Relaxed surfaces of Ho3Sr2Ir4Ge10 (P4/mbm)

Miller indices refer to the conventional cell with roughly a = 13.1 Å, c = 4.4 Å. A slab's termination, or an adsorbate's site, needn't be the most stable one. Unless it was free, the lattice is the bulk crystal's, which may come from another functional.

A (100) slab with Ge10HoIr2Sr4 beyond the crystal's formula (Ge30Ho7Ir10Sr8), relaxed in r2SCAN:
55
Lattice="4.4118 0 0 0 13.058 0 0 0 33.7475" pbc="T T F"
Sr 2.206 3.845 7.736
Ge 0 1.427 7.969
Ge 0 10.86 8.257
Ge 2.206 12.799 8.251
Sr 2.206 8.055 8.87
Ge 0 5.525 9.324
Ir 0 3.056 9.955
Ge 2.206 2.06 10.412
Ir 0 9.964 10.547
Ge 2.206 11.049 10.511
Ho 0 13.05 10.564
Ge 0 7.447 11.225
Sr 2.206 5.071 11.746
Ge 2.206 0.112 12.455
Ge 0 2.642 12.469
Ho 2.206 8.775 12.611
Ge 0 10.907 12.995
Ir 0 0.309 13.513
Ir 0 6.867 13.733
Ge 0 4.443 14.225
Ho 2.206 2.308 14.591
Ge 2.206 6.64 14.84
Ge 0 9.147 14.765
Sr 2.206 11.566 15.404
Ge 0 0.937 15.947
Ir 0 3.418 16.54
Ge 2.206 4.526 16.74
Ho 0 6.529 16.874
Ge 2.206 8.532 17.007
Ir 0 9.64 17.208
Ge 0 12.121 17.8
Sr 2.206 1.492 18.343
Ge 2.206 6.418 18.908
Ge 0 3.911 18.983
Ho 2.206 10.75 19.157
Ge 0 8.615 19.523
Ir 0 6.191 20.014
Ir 0 12.749 20.235
Ge 0 2.151 20.752
Ho 2.206 4.283 21.136
Ge 0 10.416 21.278
Ge 2.206 12.946 21.293
Sr 2.206 7.987 22.002
Ge 0 5.611 22.523
Ho 0 0.008 23.183
Ge 2.206 2.009 23.236
Ir 0 3.094 23.2
Ge 2.206 10.998 23.335
Ir 0 10.002 23.792
Ge 0 7.533 24.424
Sr 2.206 5.003 24.877
Ge 2.206 0.259 25.496
Ge 0 2.198 25.491
Ge 0 11.631 25.778
Sr 2.206 9.213 26.012

A (100) slab with Ge8HoIr2Sr4 beyond the crystal's formula (Ge28Ho7Ir10Sr8), relaxed in r2SCAN:
53
Lattice="4.4118 0 0 0 13.058 0 0 0 33.0275" pbc="T T F"
Sr 2.206 3.895 7.53
Ge 2.206 12.027 7.831
Ge 0 10.604 7.958
Sr 2.206 8.176 8.503
Ge 0 5.608 8.98
Ir 0 3.23 9.704
Ho 0 0.052 9.917
Ge 2.206 2.13 10
Ge 2.206 11.042 10.242
Ir 0 9.937 10.414
Ge 0 7.466 10.922
Sr 2.206 5.106 11.426
Ge 2.206 0.136 11.951
Ge 0 2.62 12.093
Ho 2.206 8.796 12.298
Ge 0 10.953 12.685
Ir 0 0.316 13.084
Ir 0 6.86 13.411
Ge 0 4.427 13.85
Ho 2.206 2.276 14.196
Ge 0 9.161 14.431
Ge 2.206 6.638 14.504
Sr 2.206 11.595 15.07
Ge 0 0.932 15.549
Ir 0 3.404 16.163
Ge 2.206 4.516 16.355
Ho 0 6.529 16.514
Ge 2.206 8.542 16.673
Ir 0 9.654 16.864
Ge 0 12.126 17.478
Sr 2.206 1.463 17.957
Ge 2.206 6.42 18.524
Ge 0 3.897 18.596
Ho 2.206 10.782 18.831
Ge 0 8.631 19.178
Ir 0 6.198 19.617
Ir 0 12.741 19.944
Ge 0 2.105 20.343
Ho 2.206 4.262 20.729
Ge 0 10.438 20.935
Ge 2.206 12.922 21.077
Sr 2.206 7.952 21.601
Ge 0 5.592 22.106
Ir 0 3.121 22.614
Ge 2.206 2.016 22.785
Ge 2.206 10.928 23.028
Ho 0 13.006 23.111
Ir 0 9.828 23.323
Ge 0 7.45 24.048
Sr 2.206 4.882 24.524
Ge 0 2.454 25.07
Ge 2.206 1.031 25.196
Sr 2.206 9.163 25.498

A (100) slab with Ge12HoIr2Sr2 beyond the crystal's formula (Ge32Ho7Ir10Sr6), relaxed in r2SCAN:
55
Lattice="4.4118 0 0 0 13.058 0 0 0 33.7475" pbc="T T F"
Ge 0 1.532 7.909
Ge 0 10.892 8.293
Ge 2.206 12.771 8.285
Ge 2.206 4.186 8.395
Sr 2.206 8.027 8.856
Ge 0 5.562 9.353
Ir 0 3.105 9.937
Ge 2.206 2.003 10.224
Ge 2.206 11.043 10.482
Ho 0 0.003 10.556
Ir 0 9.951 10.59
Ge 0 7.463 11.271
Sr 2.206 5.056 11.81
Ge 2.206 0.098 12.439
Ge 0 2.665 12.445
Ho 2.206 8.794 12.608
Ge 0 10.92 12.988
Ir 0 0.332 13.489
Ir 0 6.865 13.767
Ge 0 4.437 14.232
Ho 2.206 2.297 14.59
Ge 0 9.16 14.773
Ge 2.206 6.669 14.852
Sr 2.206 11.577 15.404
Ge 0 0.931 15.943
Ir 0 3.41 16.534
Ge 2.206 4.52 16.75
Ho 0 6.529 16.874
Ge 2.206 8.538 16.998
Ir 0 9.648 17.213
Ge 0 12.127 17.805
Sr 2.206 1.481 18.344
Ge 2.206 6.389 18.896
Ge 0 3.898 18.975
Ho 2.206 10.761 19.157
Ge 0 8.621 19.516
Ir 0 6.193 19.98
Ir 0 12.726 20.259
Ge 0 2.138 20.76
Ho 2.206 4.264 21.14
Ge 0 10.393 21.302
Ge 2.206 12.96 21.308
Sr 2.206 8.002 21.938
Ge 0 5.595 22.476
Ir 0 3.107 23.158
Ho 0 13.055 23.191
Ge 2.206 2.015 23.266
Ge 2.206 11.055 23.524
Ir 0 9.953 23.81
Ge 0 7.496 24.394
Sr 2.206 5.031 24.892
Ge 2.206 8.872 25.352
Ge 2.206 0.287 25.463
Ge 0 2.166 25.454
Ge 0 11.526 25.838

A (100) slab with Ge10Ho2Ir4Sr4 beyond the crystal's formula (Ge20Ho5Ir8Sr6), relaxed in r2SCAN:
39
Lattice="4.4118 0 0 0 13.058 0 0 0 28.458" pbc="T T F"
Sr 0 0.194 7.645
Ge 2.206 10.952 7.795
Ir 0 9.908 8.173
Ge 0 7.549 8.731
Sr 2.206 5.096 9.123
Ge 0 2.71 9.724
Ge 2.206 12.804 9.836
Ho 2.206 8.897 10.016
Ge 0 11.014 10.351
Ir 0 0.394 10.823
Ir 0 6.863 11.113
Ge 0 4.402 11.56
Ho 2.206 2.233 11.771
Ge 0 9.188 12.121
Ge 2.206 6.649 12.199
Sr 2.206 11.556 12.842
Ge 0 0.957 13.277
Ir 0 3.418 13.892
Ge 2.206 4.505 14.011
Ho 0 6.529 14.229
Ge 2.206 8.553 14.447
Ir 0 9.64 14.566
Ge 0 12.101 15.181
Sr 2.206 1.502 15.616
Ge 0 3.87 16.337
Ge 2.206 6.409 16.259
Ho 2.206 10.825 16.687
Ge 0 8.656 16.898
Ir 0 6.195 17.345
Ir 0 12.664 17.635
Ge 0 2.044 18.107
Ho 2.206 4.161 18.442
Ge 2.206 0.254 18.622
Ge 0 10.348 18.734
Sr 2.206 7.962 19.335
Ge 0 5.509 19.727
Ir 0 3.15 20.285
Ge 2.206 2.106 20.663
Sr 0 12.864 20.813

A (100) slab with Ge10Ho2Ir4Sr4 beyond the crystal's formula (Ge30Ho8Ir12Sr8), relaxed in r2SCAN:
58
Lattice="4.4118 0 0 0 13.058 0 0 0 37.9237" pbc="T T F"
Sr 2.206 8.5 7.89
Ge 2.206 11.068 9.546
Ir 0 9.854 9.574
Ge 0 7.426 10.1
Sr 2.206 5.023 10.608
Ge 0 2.676 11.214
Ge 2.206 12.941 11.228
Ho 2.206 8.75 11.529
Ge 0 11.037 11.752
Ir 0 0.408 12.281
Ir 0 6.828 12.583
Ge 0 4.379 13.051
Ho 2.206 2.241 13.266
Ge 0 9.175 13.571
Ge 2.206 6.59 13.671
Sr 2.206 11.56 14.241
Ge 0 0.967 14.721
Ir 0 3.401 15.4
Ge 2.206 4.478 15.507
Ho 0 6.516 15.697
Ge 2.206 8.536 15.789
Ir 0 9.643 16.031
Ge 0 12.121 16.629
Sr 2.206 1.474 17.147
Ge 2.206 6.4 17.717
Ge 0 3.889 17.817
Ho 2.206 10.759 17.963
Ge 0 8.63 18.338
Ir 0 6.197 18.831
Ir 0 12.726 19.093
Ge 0 2.101 19.586
Ho 2.206 4.23 19.961
Ge 0 10.418 20.106
Ge 2.206 12.929 20.207
Sr 2.206 8.003 20.776
Ge 0 5.592 21.295
Ir 0 3.114 21.892
Ge 2.206 2.007 22.135
Ho 0 13.045 22.227
Ge 2.206 11.007 22.417
Ir 0 9.93 22.524
Ge 0 7.496 23.203
Sr 2.206 5.031 23.682
Ge 2.206 0.061 24.252
Ge 0 2.646 24.353
Ho 2.206 8.77 24.658
Ge 0 10.908 24.873
Ir 0 0.299 25.341
Ir 0 6.937 25.642
Ge 0 4.508 26.171
Ho 2.206 2.221 26.395
Ge 2.206 6.412 26.696
Ge 0 9.205 26.71
Sr 2.206 11.552 27.316
Ge 0 0.897 27.824
Ir 0 3.325 28.35
Ge 2.206 4.539 28.378
Sr 2.206 1.971 30.033

A (100) slab with Ge2Sr4 beyond the crystal's formula (Ge42Ho12Ir16Sr12), relaxed in r2SCAN:
82
Lattice="4.4118 0 0 0 26.116 0 0 0 31.3947" pbc="T T F"
Sr 2.206 11.067 7.912
Sr 2.206 24.341 7.895
Ge 2.206 21.612 9.273
Ho 0 19.718 9.371
Ge 2.206 8.468 9.516
Ir 0 9.633 9.576
Ge 2.206 17.384 9.649
Ir 0 22.725 9.591
Ge 0 25.26 10.039
Ge 0 12.066 10.085
Sr 2.206 1.529 10.578
Sr 2.206 14.404 10.654
Ge 0 3.852 11.218
Ge 2.206 6.638 11.248
Ge 0 17.093 11.154
Ge 2.206 19.541 11.225
Ho 2.206 23.918 11.416
Ho 2.206 10.775 11.545
Ge 0 8.539 11.807
Ge 0 21.747 11.862
Ir 0 6.102 12.291
Ir 0 19.347 12.354
Ir 0 12.693 12.584
Ir 0 25.821 12.566
Ge 0 2.146 13.049
Ge 0 15.153 13.018
Ho 2.206 4.278 13.277
Ho 2.206 17.299 13.29
Ge 0 10.383 13.616
Ge 0 23.533 13.581
Ge 2.206 26.078 13.647
Ge 2.206 12.915 13.693
Sr 2.206 8.01 14.284
Sr 2.206 21.077 14.273
Ge 0 5.56 14.729
Ge 0 18.647 14.755
Ir 0 16.188 15.324
Ir 0 3.107 15.416
Ge 2.206 2.031 15.483
Ge 2.206 15.095 15.544
Ho 0 0 15.697
Ho 0 13.058 15.697
Ge 2.206 11.021 15.851
Ge 2.206 24.085 15.911
Ir 0 23.009 15.979
Ir 0 9.928 16.071
Ge 0 7.469 16.639
Ge 0 20.556 16.666
Sr 2.206 5.039 17.121
Sr 2.206 18.106 17.111
Ge 2.206 0.038 17.748
Ge 2.206 13.201 17.702
Ge 0 2.583 17.814
Ge 0 15.733 17.778
Ho 2.206 8.817 18.105
Ho 2.206 21.838 18.118
Ge 0 23.97 18.346
Ge 0 10.963 18.376
Ir 0 0.295 18.829
Ir 0 13.423 18.811
Ir 0 6.769 19.04
Ir 0 20.014 19.103
Ge 0 4.369 19.533
Ge 0 17.577 19.588
Ho 2.206 15.341 19.849
Ho 2.206 2.198 19.978
Ge 2.206 19.478 20.146
Ge 2.206 6.575 20.17
Ge 0 9.023 20.241
Ge 0 22.264 20.177
Sr 2.206 11.712 20.741
Sr 2.206 24.587 20.816
Ge 0 14.05 21.31
Ge 0 0.856 21.356
Ge 2.206 8.732 21.746
Ir 0 3.391 21.804
Ir 0 16.483 21.819
Ge 2.206 17.648 21.878
Ho 0 6.398 22.024
Ge 2.206 4.504 22.122
Sr 2.206 1.775 23.499
Sr 2.206 15.049 23.483
